Relaxed structures: P2/c ScNbO4(010) on R-3c TeO3(01-12)

1 cell of ScNbO4(010) on 1 of TeO3(01-12), with [100] along [2-1-10]; the film is strained by +2.6% and +0.6% in the plane and −1.3% along its normal. The learned potential PET-MAD placed the film on the substrate, for up to three pairs of terminations. DFT then relaxed up to 6 Å on each side of the interface, with the rest of the substrate held and the rest of the film rigid, and the same atoms of each slab alone.

The interface (8 Nb, 68 O, 8 Sc and 12 Te atoms), relaxed in r2SCAN+rVV10:
96
Lattice="4.883 0 0 0 5.1811 0 0 0 56" pbc="T T F"
O 1.808 4.127 6.592
O 3.468 2.418 7.763
O 4.136 5.045 7.865
Te 2.454 4.055 8.267
Te 4.869 1.45 8.615
O 1.648 0.573 8.901
O 0.911 3.06 8.996
O 3.135 3.898 10.133
O 4.087 1.294 10.3
O 1.568 2.102 11.475
O 0.856 4.711 11.459
Te 0.004 1.151 12.048
Te 2.444 3.747 11.969
O 3.319 0.186 12.523
O 4.005 2.777 12.523
O 0.686 1.013 13.799
O 1.755 3.604 13.799
O 3.319 1.84 15.074
O 4.005 4.431 15.074
Te 0 0.869 15.572
Te 2.442 3.459 15.572
O 0.877 2.487 16.071
O 1.564 5.078 16.071
O 4.196 0.724 17.346
O 3.128 3.314 17.346
O 1.564 1.551 18.622
O 0.877 4.141 18.622
Te 0 0.579 19.12
Te 2.442 3.17 19.12
O 4.005 2.198 19.619
O 3.319 4.788 19.619
O 0.686 0.434 20.894
O 1.755 3.025 20.894
O 3.319 1.261 22.17
O 4.005 3.852 22.17
Te 4.882 0.289 22.675
Te 2.441 2.884 22.678
O 0.863 1.924 23.172
O 1.575 4.516 23.166
O 4.196 0.12 24.468
O 3.143 2.769 24.462
O 1.621 0.93 25.59
O 0.907 3.544 25.65
Te 2.42 2.517 26.224
Te 0.076 5.153 26.22
O 4.077 1.628 26.642
O 3.394 4.114 26.872
O 0.888 5.157 27.919
O 1.743 2.491 28.016
O 3.592 0.7 28.911
Sc 2.621 4.096 29.046
Nb 0.275 1.333 29.463
O 4.313 3.143 29.775
O 1.525 0.022 30.303
O 1.507 2.532 30.936
O 4.256 0.475 31.247
Nb 0.285 3.949 31.608
Sc 2.618 1.248 32.223
O 3.854 3.043 32.59
O 1.561 4.677 32.788
O 3.877 0.433 33.936
O 1.572 2.068 33.942
Sc 2.722 3.842 34.309
Nb 0.279 1.25 35.053
O 4.109 2.865 35.496
O 1.339 4.819 35.495
O 4.105 0.273 36.686
O 1.337 2.228 36.689
Nb 0.279 3.841 37.13
Sc 2.72 1.25 37.875
O 3.876 3.023 38.245
O 1.57 4.66 38.243
O 3.877 0.433 39.533
O 1.572 2.068 39.539
Sc 2.722 3.842 39.906
Nb 0.279 1.25 40.65
O 4.109 2.865 41.093
O 1.339 4.819 41.092
O 4.105 0.273 42.283
O 1.337 2.228 42.286
Nb 0.279 3.841 42.727
Sc 2.72 1.25 43.472
O 3.876 3.023 43.842
O 1.57 4.66 43.84
O 3.879 0.419 45.103
O 1.569 2.082 45.108
Sc 2.722 3.843 45.512
Nb 0.28 1.25 46.198
O 4.091 2.823 46.685
O 1.355 4.864 46.688
O 4.058 0.222 47.846
O 1.375 2.275 47.851
Nb 0.27 3.837 48.396
Sc 2.712 1.242 48.831
O 3.987 2.825 49.427
O 1.436 4.854 49.429

The strained slab of P2/c ScNbO4(010) alone (8 Nb, 32 O and 8 Sc atoms), relaxed in r2SCAN+rVV10:
48
Lattice="4.883 0 0 0 5.1811 0 0 0 34.56" pbc="T T F"
O 3.968 0.211 6.743
O 1.423 2.223 6.743
Sc 2.695 3.806 7.323
Nb 0.254 1.216 7.774
O 4.038 2.79 8.315
O 1.355 4.827 8.314
O 4.068 0.205 9.486
O 1.326 2.231 9.485
Nb 0.255 3.808 9.96
Sc 2.696 1.217 10.656
O 3.851 2.978 11.057
O 1.544 4.636 11.056
O 3.852 0.399 12.326
O 1.546 2.034 12.331
Sc 2.697 3.807 12.698
Nb 0.254 1.216 13.443
O 4.083 2.831 13.885
O 1.313 4.785 13.884
O 4.08 0.239 15.075
O 1.312 2.194 15.079
Nb 0.254 3.807 15.519
Sc 2.695 1.216 16.264
O 3.851 2.989 16.634
O 1.545 4.625 16.633
O 3.852 0.399 17.923
O 1.546 2.034 17.928
Sc 2.697 3.807 18.295
Nb 0.254 1.216 19.04
O 4.083 2.831 19.482
O 1.313 4.785 19.481
O 4.08 0.239 20.672
O 1.312 2.194 20.676
Nb 0.254 3.807 21.116
Sc 2.695 1.216 21.861
O 3.851 2.989 22.231
O 1.545 4.625 22.23
O 3.854 0.385 23.493
O 1.543 2.048 23.497
Sc 2.697 3.808 23.902
Nb 0.255 1.216 24.587
O 4.065 2.789 25.075
O 1.329 4.83 25.077
O 4.033 0.188 26.235
O 1.35 2.241 26.241
Nb 0.245 3.803 26.785
Sc 2.687 1.207 27.22
O 3.962 2.791 27.817
O 1.41 4.819 27.818
